Relaxed structures from a DFT study of Zr on Ga's site at the I2 stacking fault on (0001) in GaN (P63mc)

They can include metastable forms and reference structures, such as a clean host or a free molecule. Learned potentials proposed many of the starting structures, and made any amorphous part.

A guest at one site (Ga119N120Zr, charge +1), relaxed in r2SCAN:
240
Lattice="9.551 -5.5143 0 0 11.0286 0 -1.5918 -0.9191 25.9299" pbc="T T T"
N 4.775 -2.76 1.942
N 7.958 -2.756 1.942
N -0.002 -0.002 1.942
N 6.37 -0.002 1.942
N 7.961 2.758 1.942
N -0.002 5.514 1.942
N 3.184 5.516 1.942
N 6.37 5.514 1.942
N 1.593 8.268 1.942
N 3.184 0.001 1.959
N 1.594 2.755 1.959
N 4.774 2.755 1.959
Ga 6.368 -3.677 2.572
Ga 1.585 -0.925 2.568
Ga 4.783 -0.925 2.568
Ga 7.961 -0.92 2.575
Ga -0.008 1.834 2.568
Ga 3.184 1.837 2.591
Ga 6.376 1.834 2.568
Ga 1.591 4.603 2.568
Ga 4.777 4.603 2.568
Ga 7.959 4.594 2.575
Ga 0 7.352 2.572
Ga 3.184 7.353 2.575
N 6.368 -3.677 4.529
N 1.581 -0.93 4.527
N 4.787 -0.93 4.527
N 7.959 -0.919 4.535
N -0.014 1.833 4.527
N 6.382 1.833 4.527
N 1.589 4.61 4.527
N 4.779 4.61 4.527
N 7.96 4.595 4.535
N 0 7.352 4.529
N 3.184 7.351 4.535
N 3.184 1.837 4.592
Ga 3.184 -0.047 5.123
Ga 1.552 2.78 5.123
Ga 4.816 2.78 5.123
Ga 4.778 -2.768 5.166
Ga 7.949 -2.755 5.166
Ga -0.002 -0.002 5.168
Ga 6.37 -0.002 5.168
Ga 7.97 2.76 5.166
Ga -0.007 5.521 5.166
Ga 3.184 5.516 5.168
Ga 6.375 5.521 5.166
Ga 1.59 8.261 5.166
N 4.779 -2.783 7.124
N 7.936 -2.748 7.124
N 3.184 -0.117 7.095
N 0.008 0.004 7.129
N 6.36 0.004 7.129
N 1.491 2.815 7.095
N 4.877 2.815 7.095
N 7.983 2.766 7.124
N -0.02 5.529 7.124
N 3.184 5.505 7.129
N 6.388 5.529 7.124
N 1.589 8.245 7.124
Zr 3.184 1.838 7.72
Ga 6.368 -3.677 7.778
Ga 1.561 -0.973 7.778
Ga 4.807 -0.973 7.778
Ga 7.956 -0.917 7.774
Ga -0.062 1.837 7.778
Ga 6.429 1.837 7.778
Ga 1.561 4.648 7.778
Ga 4.806 4.648 7.778
Ga 7.963 4.597 7.774
Ga 3.184 7.348 7.774
Ga 0 7.352 7.778
N 6.368 -3.677 9.727
N 1.592 -0.923 9.725
N 4.776 -0.923 9.725
N 7.958 -0.919 9.724
N -0.003 1.839 9.725
N 6.37 1.839 9.725
N 1.589 4.596 9.725
N 4.778 4.596 9.725
N 7.961 4.595 9.724
N 0 7.352 9.727
N 3.184 7.35 9.724
N 3.184 1.838 9.782
Ga 4.776 -2.766 10.378
Ga 7.953 -2.754 10.378
Ga -0.002 -0.002 10.376
Ga 3.184 -0.035 10.405
Ga 6.37 -0.002 10.376
Ga 1.562 2.774 10.405
Ga 4.806 2.774 10.405
Ga 7.966 2.761 10.378
Ga -0.007 5.518 10.379
Ga 3.184 5.516 10.376
Ga 6.375 5.518 10.378
Ga 1.592 8.263 10.378
N 4.775 -2.759 12.323
N 7.959 -2.756 12.323
N 0.001 0 12.321
N 3.184 -0.006 12.336
N 6.366 0 12.321
N 1.587 2.759 12.336
N 4.78 2.759 12.336
N 7.96 2.758 12.323
N -0.001 5.514 12.323
N 3.184 5.512 12.321
N 6.369 5.514 12.323
N 1.593 8.269 12.323
Ga 7.96 -4.595 12.973
Ga 3.184 -1.847 12.981
Ga 6.366 -1.839 12.973
Ga 1.589 0.917 12.978
Ga 4.778 0.917 12.978
Ga 7.958 0.92 12.973
Ga -0.007 3.68 12.981
Ga 3.184 3.679 12.979
Ga 6.375 3.68 12.981
Ga 1.591 6.431 12.973
Ga 4.776 6.431 12.973
Ga 0.002 9.19 12.973
N 7.96 -4.596 14.918
N 3.184 -1.841 14.923
N 6.367 -1.838 14.918
N 1.592 0.918 14.921
N 4.776 0.918 14.921
N 7.959 0.919 14.918
N -0.001 3.676 14.923
N 3.184 3.676 14.921
N 6.369 3.676 14.923
N 1.592 6.432 14.918
N 4.776 6.432 14.918
N 0.001 9.19 14.918
Ga 6.368 -3.677 15.567
Ga 1.592 -0.92 15.57
Ga 4.776 -0.92 15.57
Ga 7.958 -0.919 15.569
Ga 0 1.838 15.57
Ga 3.184 1.837 15.57
Ga 6.368 1.838 15.57
Ga 1.591 4.595 15.57
Ga 4.776 4.595 15.57
Ga 7.961 4.596 15.569
Ga 3.184 7.35 15.569
Ga 0 7.352 15.567
N 6.368 -3.677 17.514
N 1.592 -0.92 17.515
N 4.776 -0.92 17.515
N 7.959 -0.92 17.515
N 0 1.837 17.515
N 3.184 1.837 17.515
N 6.368 1.837 17.515
N 1.592 4.594 17.515
N 4.776 4.594 17.515
N 7.96 4.595 17.515
N 0 7.352 17.514
N 3.184 7.351 17.515
Ga 7.959 -4.596 18.157
Ga 3.184 -1.839 18.157
Ga 6.367 -1.839 18.157
Ga 1.592 0.918 18.157
Ga 4.776 0.918 18.157
Ga 7.96 0.919 18.157
Ga 0 3.676 18.157
Ga 3.184 3.675 18.157
Ga 6.368 3.676 18.157
Ga 1.592 6.433 18.157
Ga 4.776 6.433 18.157
Ga 0.001 9.19 18.157
N 7.96 -4.596 20.106
N 3.184 -1.839 20.106
N 6.367 -1.839 20.106
N 1.592 0.918 20.106
N 4.775 0.918 20.106
N 7.96 0.918 20.106
N 0 3.675 20.106
N 3.184 3.675 20.106
N 6.368 3.676 20.106
N 1.592 6.432 20.106
N 4.776 6.433 20.106
N 0.001 9.19 20.106
Ga 6.368 -3.677 20.744
Ga 1.592 -0.92 20.745
Ga 4.775 -0.92 20.745
Ga 7.96 -0.92 20.744
Ga 0.001 1.837 20.745
Ga 3.184 1.837 20.745
Ga 6.367 1.837 20.744
Ga 1.592 4.594 20.745
Ga 4.776 4.594 20.744
Ga 7.96 4.595 20.745
Ga 0 7.352 20.744
Ga 3.184 7.352 20.744
N 6.368 -3.677 22.696
N 1.592 -0.919 22.698
N 4.775 -0.919 22.697
N 7.96 -0.92 22.696
N 0.001 1.837 22.698
N 3.183 1.837 22.698
N 6.367 1.837 22.696
N 1.592 4.594 22.697
N 4.775 4.594 22.696
N 7.96 4.595 22.697
N 0 7.352 22.696
N 3.184 7.352 22.696
Ga 7.96 -4.596 23.332
Ga 3.183 -1.838 23.332
Ga 6.368 -1.839 23.329
Ga 1.592 0.918 23.334
Ga 4.775 0.919 23.332
Ga 7.96 0.918 23.329
Ga 0 3.674 23.332
Ga 3.184 3.674 23.332
Ga 6.368 3.675 23.329
Ga 1.592 6.433 23.329
Ga 4.776 6.433 23.329
Ga 0.001 9.19 23.332
N 7.961 -4.595 25.289
N 3.182 -1.838 25.289
N 6.367 -1.839 25.283
N 1.592 0.918 25.292
N 4.774 0.919 25.289
N 7.96 0.918 25.284
N 0 3.674 25.289
N 3.184 3.674 25.289
N 6.368 3.676 25.283
N 1.592 6.432 25.283
N 4.776 6.433 25.284
N 0.002 9.19 25.289
Ga 6.367 -3.676 25.915
Ga 1.592 -0.918 25.924
Ga 4.777 -0.92 25.915
Ga 7.958 -0.919 25.915
Ga 0.001 1.837 25.924
Ga 3.183 1.837 25.924
Ga 6.369 1.838 25.915
Ga 1.592 4.595 25.915
Ga 4.777 4.595 25.915
Ga 7.959 4.594 25.915
Ga 0.001 7.35 25.915
Ga 3.184 7.35 25.915

A guest at one site (Ga119N120Zr, charge +1), relaxed in r2SCAN:
240
Lattice="9.551 -5.5143 0 0 11.0286 0 -1.5918 -0.9191 25.9299" pbc="T T T"
Ga 7.952 -2.754 0.01
Ga 3.183 -0.035 0.035
Ga 6.369 -0.001 0.008
Ga 9.544 0.004 0.01
Ga 1.561 2.775 0.035
Ga 4.806 2.775 0.035
Ga 7.966 2.761 0.01
Ga 3.183 5.517 0.008
Ga 6.374 5.518 0.01
Ga 9.549 5.513 0.008
Ga 1.591 8.264 0.01
Ga 4.776 8.264 0.01
N 4.775 -2.758 1.952
N 7.958 -2.757 1.952
N 0.001 0.001 1.951
N 3.183 -0.005 1.963
N 6.366 0.001 1.951
N 1.587 2.76 1.963
N 4.78 2.76 1.963
N 7.959 2.758 1.952
N -0.001 5.515 1.952
N 3.183 5.513 1.951
N 6.368 5.515 1.952
N 1.592 8.271 1.952
Ga 6.367 -3.676 2.602
Ga 1.587 -0.923 2.608
Ga 4.78 -0.923 2.608
Ga 7.959 -0.919 2.602
Ga -0.006 1.836 2.608
Ga 3.183 1.838 2.602
Ga 6.373 1.836 2.608
Ga 1.591 4.601 2.608
Ga 4.776 4.601 2.608
Ga 7.959 4.595 2.602
Ga 0 7.352 2.602
Ga 3.183 7.352 2.602
N 6.367 -3.676 4.546
N 1.591 -0.919 4.549
N 4.776 -0.919 4.549
N 7.959 -0.919 4.546
N -0.001 1.838 4.549
N 3.183 1.838 4.545
N 6.368 1.838 4.549
N 1.592 4.596 4.549
N 4.775 4.596 4.549
N 7.959 4.595 4.546
N 0 7.353 4.546
N 3.183 7.352 4.546
Ga 4.775 -2.758 5.194
Ga 7.958 -2.757 5.194
Ga -0.001 0 5.195
Ga 3.183 0 5.193
Ga 6.368 0 5.195
Ga 1.591 2.757 5.193
Ga 4.775 2.757 5.193
Ga 7.96 2.758 5.194
Ga -0.001 5.515 5.194
Ga 3.183 5.515 5.195
Ga 6.368 5.515 5.194
Ga 1.591 8.271 5.194
N 4.775 -2.757 7.139
N 7.959 -2.757 7.139
N -0.001 0 7.14
N 3.183 0 7.138
N 6.367 0 7.14
N 1.591 2.757 7.138
N 4.775 2.757 7.138
N 7.959 2.758 7.139
N -0.001 5.514 7.139
N 3.183 5.515 7.14
N 6.367 5.515 7.139
N 1.591 8.271 7.139
Ga 6.367 -3.676 7.782
Ga 1.591 -0.919 7.782
Ga 4.775 -0.919 7.781
Ga 7.959 -0.919 7.782
Ga 0 1.838 7.782
Ga 3.183 1.838 7.782
Ga 6.367 1.839 7.781
Ga 1.591 4.595 7.781
Ga 4.775 4.595 7.781
Ga 7.959 4.596 7.782
Ga 0 7.353 7.782
Ga 3.183 7.353 7.782
N 6.367 -3.675 9.73
N 1.591 -0.919 9.731
N 4.774 -0.918 9.73
N 7.958 -0.919 9.731
N 0 1.838 9.731
N 3.183 1.838 9.731
N 6.367 1.839 9.73
N 1.591 4.595 9.73
N 4.776 4.596 9.73
N 7.959 4.596 9.731
N 0 7.352 9.73
N 3.183 7.352 9.731
Ga 4.774 -2.757 10.367
Ga 7.959 -2.757 10.367
Ga 0 0.001 10.368
Ga 3.183 0.001 10.368
Ga 6.366 0.001 10.367
Ga 1.591 2.757 10.368
Ga 4.775 2.757 10.367
Ga 7.959 2.758 10.367
Ga -0.001 5.514 10.367
Ga 3.183 5.514 10.367
Ga 6.367 5.515 10.367
Ga 1.591 8.272 10.367
N 4.774 -2.756 12.321
N 7.958 -2.757 12.321
N 0 0.001 12.323
N 3.182 0.001 12.323
N 6.366 0.001 12.321
N 1.591 2.757 12.323
N 4.775 2.758 12.321
N 7.96 2.758 12.321
N -0.001 5.513 12.321
N 3.183 5.513 12.321
N 6.368 5.516 12.321
N 1.591 8.272 12.321
Ga 7.959 -4.594 12.958
Ga 3.182 -1.837 12.958
Ga 6.366 -1.837 12.955
Ga 1.591 0.919 12.96
Ga 4.774 0.92 12.958
Ga 7.959 0.919 12.955
Ga -0.001 3.676 12.958
Ga 3.183 3.676 12.958
Ga 6.367 3.677 12.955
Ga 1.591 6.433 12.955
Ga 4.775 6.434 12.955
Ga 0 9.191 12.958
N 7.96 -4.594 14.916
N 3.181 -1.837 14.916
N 6.366 -1.837 14.911
N 1.591 0.919 14.92
N 4.773 0.921 14.916
N 7.959 0.919 14.911
N -0.001 3.675 14.916
N 3.183 3.675 14.916
N 6.367 3.677 14.911
N 1.591 6.433 14.911
N 4.775 6.434 14.911
N 0.001 9.191 14.916
Ga 6.366 -3.675 15.545
Ga 4.776 -0.919 15.545
Ga 7.957 -0.918 15.545
Ga 6.368 1.84 15.545
Ga 1.591 4.596 15.545
Ga 4.776 4.596 15.545
Ga 7.958 4.595 15.545
Ga 0 7.351 15.545
Ga 3.183 7.351 15.545
Ga 1.591 -0.917 15.554
Ga 0 1.838 15.554
Ga 3.182 1.838 15.554
N 6.365 -3.674 17.501
N 1.591 -0.917 17.519
N 4.777 -0.92 17.502
N 7.956 -0.918 17.501
N 0.001 1.837 17.519
N 3.181 1.837 17.519
N 6.369 1.84 17.501
N 1.591 4.598 17.502
N 4.777 4.596 17.501
N 7.956 4.594 17.502
N 0 7.35 17.501
N 3.183 7.35 17.501
Ga 7.95 -4.598 18.127
Ga 3.19 -1.843 18.127
Ga 6.368 -1.838 18.134
Ga 4.783 0.916 18.127
Ga 7.959 0.919 18.132
Ga -0.002 3.685 18.127
Ga 3.184 3.685 18.127
Ga 6.366 3.676 18.134
Ga 1.591 6.435 18.134
Ga 4.775 6.434 18.132
Ga -0.008 9.186 18.127
Ga 1.591 0.919 18.151
N 7.944 -4.6 20.087
N 3.195 -1.848 20.087
N 6.366 -1.838 20.094
N 4.79 0.914 20.087
N 7.959 0.919 20.089
N -0.004 3.691 20.087
N 3.186 3.691 20.087
N 6.367 3.677 20.094
N 1.591 6.433 20.094
N 4.775 6.434 20.089
N -0.012 9.18 20.087
N 1.591 0.919 20.151
Ga 6.357 -3.673 20.726
Ga 1.591 -0.965 20.683
Ga 4.777 -0.92 20.727
Ga 7.951 -0.912 20.726
Ga 6.377 1.841 20.726
Ga -0.04 1.861 20.683
Ga 3.223 1.861 20.683
Ga 1.591 4.598 20.728
Ga 4.783 4.603 20.726
Ga 7.956 4.594 20.727
Ga -0.003 7.342 20.726
Ga 3.186 7.342 20.726
N 6.343 -3.666 22.683
N 1.591 -1.035 22.654
N 4.768 -0.915 22.689
N 7.938 -0.903 22.683
N 6.391 1.848 22.683
N -0.101 1.896 22.654
N 3.284 1.896 22.654
N 1.591 4.587 22.689
N 4.796 4.611 22.683
N 7.966 4.6 22.689
N -0.004 7.327 22.683
N 3.187 7.327 22.683
Ga 7.897 -4.596 23.337
Ga 3.215 -1.891 23.337
Ga 6.363 -1.836 23.334
Zr 1.591 0.919 23.28
Ga 4.837 0.919 23.337
Ga 7.959 0.919 23.338
Ga -0.031 3.73 23.337
Ga 3.214 3.73 23.337
Ga 6.371 3.678 23.334
Ga 1.591 6.429 23.334
Ga 4.775 6.433 23.338
Ga -0.032 9.137 23.337
N 7.956 -4.594 25.284
N 3.184 -1.841 25.284
N 6.366 -1.837 25.283
N 1.592 0.919 25.341
N 4.778 0.92 25.284
N 7.959 0.919 25.286
N -0.003 3.678 25.284
N 3.186 3.678 25.284
N 6.368 3.677 25.283
N 1.592 6.432 25.283
N 4.775 6.433 25.286
N -0.001 9.188 25.284

A guest at one site (Ga119N120Zr, charge +1), relaxed in r2SCAN:
240
Lattice="9.551 -5.5143 0 0 11.0286 0 -1.5918 -0.9191 25.9299" pbc="T T T"
Ga 7.928 -2.704 -0.001
Ga 3.246 0.001 -0.001
Ga 6.368 0 0
Ga 7.929 2.704 -0.001
Ga 1.623 2.811 -0.001
Ga 3.184 5.514 0
Ga 6.306 5.515 -0.001
Ga 1.622 8.218 -0.001
N 4.777 -2.758 1.945
N 7.959 -2.754 1.946
N 3.187 -0.001 1.946
N 6.368 0 1.948
N 1.593 2.76 1.946
N 4.775 2.757 1.945
N 7.957 2.755 1.946
N 0 5.516 1.945
N 3.184 5.514 1.948
N 6.365 5.513 1.946
N 1.594 8.27 1.946
N 0 0 2.003
Ga 6.365 -3.675 2.6
Ga 1.622 -0.936 2.627
Ga 4.783 -0.922 2.602
Ga 7.959 -0.911 2.602
Ga 3.186 1.839 2.6
Ga 6.361 1.834 2.601
Ga 0 1.873 2.627
Ga 1.592 4.603 2.602
Ga 4.769 4.592 2.601
Ga 7.929 4.578 2.627
Ga 3.19 7.348 2.602
Ga 0 7.35 2.6
N 6.368 -3.677 4.543
N 4.776 -0.919 4.544
N 7.96 -0.918 4.544
N 3.183 1.838 4.543
N 6.367 1.838 4.544
N 1.592 4.596 4.544
N 4.775 4.595 4.544
N 0 7.353 4.543
N 3.184 7.352 4.544
N 1.596 -0.922 4.555
N 0 1.843 4.556
N 7.955 4.593 4.555
Ga 4.776 -2.757 5.194
Ga 7.955 -2.753 5.2
Ga 0 0 5.194
Ga 3.189 0.002 5.2
Ga 6.368 0 5.194
Ga 1.597 2.761 5.2
Ga 4.776 2.757 5.194
Ga 7.958 2.751 5.2
Ga 0 5.514 5.194
Ga 3.184 5.514 5.194
Ga 6.362 5.517 5.2
Ga 1.593 8.266 5.2
N 4.776 -2.757 7.138
N 7.958 -2.757 7.141
N 0 0 7.137
N 3.185 0.001 7.141
N 6.368 0 7.138
N 1.593 2.758 7.141
N 4.776 2.757 7.138
N 7.959 2.756 7.141
N 0 5.514 7.138
N 3.184 5.514 7.138
N 6.367 5.515 7.141
N 1.592 8.27 7.141
Ga 6.367 -3.676 7.787
Ga 1.592 -0.919 7.785
Ga 4.777 -0.919 7.786
Ga 7.959 -0.918 7.786
Ga 0 1.838 7.785
Ga 3.185 1.839 7.787
Ga 6.367 1.838 7.786
Ga 1.592 4.596 7.786
Ga 4.775 4.595 7.786
Ga 7.959 4.595 7.785
Ga 0 7.351 7.787
Ga 3.185 7.352 7.786
N 6.367 -3.676 9.732
N 1.592 -0.919 9.731
N 4.776 -0.919 9.732
N 7.959 -0.919 9.732
N 0 1.838 9.731
N 3.184 1.838 9.732
N 6.367 1.838 9.732
N 1.592 4.596 9.732
N 4.776 4.595 9.732
N 7.959 4.595 9.731
N 0 7.352 9.732
N 3.184 7.352 9.732
Ga 4.776 -2.757 10.373
Ga 7.96 -2.757 10.372
Ga 0 0 10.372
Ga 3.184 0 10.372
Ga 6.368 0 10.373
Ga 1.592 2.757 10.372
Ga 4.776 2.757 10.373
Ga 7.959 2.757 10.372
Ga 0 5.514 10.373
Ga 3.184 5.514 10.373
Ga 6.368 5.514 10.372
Ga 1.592 8.272 10.372
N 4.775 -2.757 12.324
N 7.959 -2.758 12.323
N 0 0 12.323
N 3.184 0 12.323
N 6.368 0 12.323
N 1.592 2.757 12.323
N 4.776 2.758 12.324
N 7.959 2.757 12.323
N 0 5.514 12.324
N 3.184 5.515 12.323
N 6.368 5.514 12.323
N 1.592 8.272 12.323
Ga 7.959 -4.596 12.963
Ga 3.183 -1.838 12.962
Ga 6.368 -1.839 12.962
Ga 1.592 0.919 12.963
Ga 4.776 0.919 12.962
Ga 7.959 0.919 12.963
Ga 0 3.676 12.962
Ga 3.184 3.677 12.962
Ga 6.368 3.676 12.963
Ga 1.592 6.434 12.962
Ga 4.776 6.433 12.963
Ga 0 9.191 12.963
N 7.959 -4.596 14.917
N 3.183 -1.838 14.916
N 6.368 -1.839 14.916
N 1.591 0.919 14.917
N 4.776 0.92 14.916
N 7.959 0.92 14.917
N 0 3.675 14.916
N 3.184 3.677 14.916
N 6.368 3.677 14.918
N 1.591 6.434 14.916
N 4.776 6.433 14.917
N -0.001 9.191 14.917
Ga 6.368 -3.677 15.555
Ga 1.591 -0.919 15.555
Ga 4.776 -0.919 15.552
Ga 7.959 -0.919 15.552
Ga -0.001 1.838 15.555
Ga 3.184 1.838 15.552
Ga 6.367 1.839 15.555
Ga 1.592 4.595 15.552
Ga 4.776 4.595 15.555
Ga 7.959 4.595 15.557
Ga 0 7.354 15.555
Ga 3.184 7.353 15.552
N 6.369 -3.677 17.511
N 1.59 -0.92 17.511
N 4.776 -0.919 17.506
N 7.959 -0.919 17.505
N -0.002 1.837 17.511
N 3.183 1.838 17.505
N 6.367 1.84 17.511
N 1.592 4.595 17.506
N 4.777 4.594 17.511
N 7.959 4.595 17.514
N 0 7.354 17.511
N 3.184 7.352 17.505
Ga 7.959 -4.596 18.146
Ga 3.185 -1.839 18.137
Ga 6.368 -1.837 18.137
Ga 1.593 0.92 18.137
Ga 4.774 0.919 18.137
Ga 7.959 0.918 18.137
Ga 0 3.678 18.137
Ga 3.183 3.675 18.137
Ga 6.369 3.677 18.146
Ga 1.593 6.433 18.137
Ga 4.775 6.434 18.137
Ga -0.001 9.191 18.146
N 7.959 -4.597 20.111
N 3.186 -1.839 20.093
N 6.368 -1.836 20.093
N 1.594 0.921 20.093
N 4.773 0.918 20.093
N 7.959 0.917 20.093
N 0 3.679 20.093
N 3.182 3.675 20.093
N 6.369 3.678 20.111
N 1.594 6.433 20.093
N 4.773 6.435 20.093
N -0.002 9.192 20.111
Ga 6.36 -3.671 20.719
Ga 1.6 -0.915 20.719
Ga 4.776 -0.919 20.724
Ga 7.959 -0.92 20.726
Ga 0.007 1.844 20.719
Ga 3.185 1.839 20.726
Ga 6.367 1.829 20.719
Ga 1.592 4.595 20.724
Ga 4.768 4.599 20.719
Ga 7.959 4.595 20.742
Ga 0.001 7.344 20.719
Ga 3.183 7.353 20.726
N 6.356 -3.666 22.679
N 1.607 -0.914 22.679
N 4.776 -0.919 22.681
N 7.959 -0.918 22.686
N 0.012 1.849 22.679
N 3.183 1.838 22.686
N 6.364 1.823 22.679
N 1.592 4.595 22.681
N 4.761 4.6 22.679
N 7.959 4.595 22.743
N 0.003 7.338 22.679
N 3.184 7.352 22.686
Ga 7.959 -4.549 23.275
Ga 3.194 -1.841 23.318
Ga 6.365 -1.828 23.318
Ga 1.594 0.921 23.319
Ga 4.768 0.912 23.318
Ga 7.959 0.917 23.319
Ga 0.002 3.687 23.318
Ga 3.174 3.673 23.318
Ga 6.328 3.653 23.275
Ga 1.6 6.426 23.318
Ga 4.773 6.435 23.319
Ga 0.04 9.168 23.275
N 7.959 -4.479 25.246
N 6.267 3.618 25.246
N 0.101 9.133 25.246
N 3.208 -1.848 25.275
N 6.364 -1.812 25.275
N 1.585 0.915 25.281
N 4.755 0.904 25.275
N 7.959 0.928 25.281
N 0.003 3.702 25.275
N 3.16 3.666 25.275
N 1.612 6.418 25.275
N 4.783 6.429 25.281
Ga 3.187 -3.678 25.926
Ga 3.18 1.836 25.926
Ga -1.592 4.6 25.926
Zr 7.959 4.595 25.872
